Relaxed surfaces of Lu3SiSe2 (Immm)

Miller indices refer to the conventional cell with roughly a = 4.0 Å, b = 12.0 Å, c = 5.6 Å. A slab's termination, or an adsorbate's site, needn't be the most stable one. Unless it was free, the lattice is the bulk crystal's, which may come from another functional.

A (130) slab (15 Lu, 10 Se and 5 Si atoms), relaxed in r2SCAN:
30
Lattice="5.6209 0 0 -2.8104 8.518 0 0 0 26.7974" pbc="T T F"
Si 0 2.838 7.568
Se 0 8.439 7.623
Se 2.81 5.692 7.665
Lu 2.81 2.819 7.844
Lu 0 0.077 7.935
Lu 0 5.538 7.88
Lu 0 2.714 10.439
Lu 2.81 0.001 10.574
Se 2.81 2.866 10.596
Se 0 5.634 10.583
Si 2.81 8.508 10.593
Lu 2.81 5.768 10.658
Se 0 2.825 13.345
Lu 2.81 8.444 13.325
Lu 0 5.694 13.399
Si 2.81 5.694 13.399
Se 2.81 0.046 13.452
Lu 2.81 2.945 13.472
Lu 2.81 5.62 16.139
Se 0 0.005 16.201
Lu 0 2.87 16.223
Si 2.81 2.881 16.204
Se 0 5.755 16.215
Lu 2.81 0.156 16.358
Lu 2.81 2.794 18.862
Lu 0 5.851 18.917
Lu 0 0.052 18.953
Se 2.81 5.697 19.132
Si 2.81 0.033 19.229
Se 0 2.95 19.174

A (001) slab (15 Lu, 10 Se and 5 Si atoms), relaxed in r2SCAN:
30
Lattice="4.0043 0 0 0 12.0796 0 0 0 26.4817" pbc="T T F"
Si 0 0 7.547
Se 0 4.037 7.474
Se 0 8.043 7.474
Lu 2.002 1.875 7.726
Lu 2.002 10.205 7.726
Lu 2.002 6.04 7.86
Lu 0 0 10.446
Se 2.002 2.061 10.435
Lu 0 4.162 10.436
Lu 0 7.918 10.436
Se 2.002 10.019 10.435
Si 2.002 6.04 10.486
Si 0 0 13.241
Lu 2.002 1.878 13.241
Se 0 3.993 13.241
Lu 2.002 6.04 13.241
Se 0 8.087 13.241
Lu 2.002 10.202 13.241
Lu 0 0 16.035
Se 2.002 2.061 16.047
Lu 0 4.162 16.046
Si 2.002 6.04 15.995
Lu 0 7.918 16.046
Se 2.002 10.019 16.047
Lu 2.002 6.04 18.621
Lu 2.002 1.875 18.756
Lu 2.002 10.205 18.756
Si 0 0 18.934
Se 0 4.037 19.007
Se 0 8.043 19.007

A (010) slab (9 Lu, 6 Se and 3 Si atoms), relaxed in r2SCAN:
18
Lattice="4.0043 0 0 0 5.6209 0 0 0 31.4307" pbc="T T F"
Se 0 0 7.573
Lu 0 2.81 7.976
Lu 2.002 0 9.599
Si 2.002 2.81 9.717
Lu 0 2.81 11.599
Se 0 0 11.724
Se 2.002 2.81 13.678
Lu 2.002 0 13.825
Si 0 0 15.715
Lu 0 2.81 15.715
Lu 2.002 0 17.606
Se 2.002 2.81 17.753
Se 0 0 19.707
Lu 0 2.81 19.832
Si 2.002 2.81 21.714
Lu 2.002 0 21.831
Lu 0 2.81 23.455
Se 0 0 23.858

A (150) slab (15 Lu, 10 Se and 5 Si atoms), relaxed in r2SCAN:
30
Lattice="5.6209 0 0 -2.8104 11.6916 0 0 0 24.9658" pbc="T T F"
Se 2.81 7.686 7.497
Lu 0 7.865 7.858
Si 0 10.486 8.256
Lu 2.81 10.338 8.525
Se 0 1.418 9.036
Lu 2.81 1.273 9.297
Se 2.81 4.066 9.595
Lu 0 4.092 9.924
Lu 2.81 6.844 10.241
Si 0 6.839 10.332
Lu 0 9.549 10.961
Se 2.81 9.631 11.196
Se 2.81 0.618 11.925
Lu 0 0.741 11.947
Si 0 3.429 12.483
Lu 2.81 3.429 12.483
Lu 0 6.116 13.019
Se 2.81 6.239 13.041
Se 0 8.918 13.77
Lu 2.81 9 14.004
Si 0 0.018 14.634
Lu 2.81 0.013 14.725
Lu 0 2.765 15.042
Se 2.81 2.791 15.371
Lu 2.81 5.584 15.669
Se 0 5.439 15.929
Lu 0 8.211 16.441
Si 2.81 8.063 16.71
Lu 2.81 10.684 17.108
Se 0 10.863 17.468
